Relaxed crystal structures

Fe2Co5Ga (P4/mmm), relaxed in r2SCAN:
{"group": "P4/mmm", "cell": {"a": 4.008, "c": 5.703}, "sites": [["Co", "1a", 0, 0, 0], ["Fe", "1b", 0, 0, 0.5], ["Fe", "1c", 0.5, 0.5, 0], ["Co", "4i", 0, 0.5, 0.2417], ["Ga", "1d", 0.5, 0.5, 0.5]]}

Mn2Fe3Co7Ga2 (R-3m), relaxed in r2SCAN:
{"group": "R-3m", "cell": {"a": 4.01, "c": 34.554}, "sites": [["Fe", "3a", 0, 0, 0], ["Co", "6c", 0, 0, 0.071], ["Fe", "6c", 0, 0, 0.142], ["Co", "6c", 0, 0, 0.212], ["Mn", "6c", 0, 0, 0.2851], ["Co", "6c", 0, 0, 0.3558], ["Ga", "6c", 0, 0, 0.4278], ["Co", "3b", 0, 0, 0.5]]}
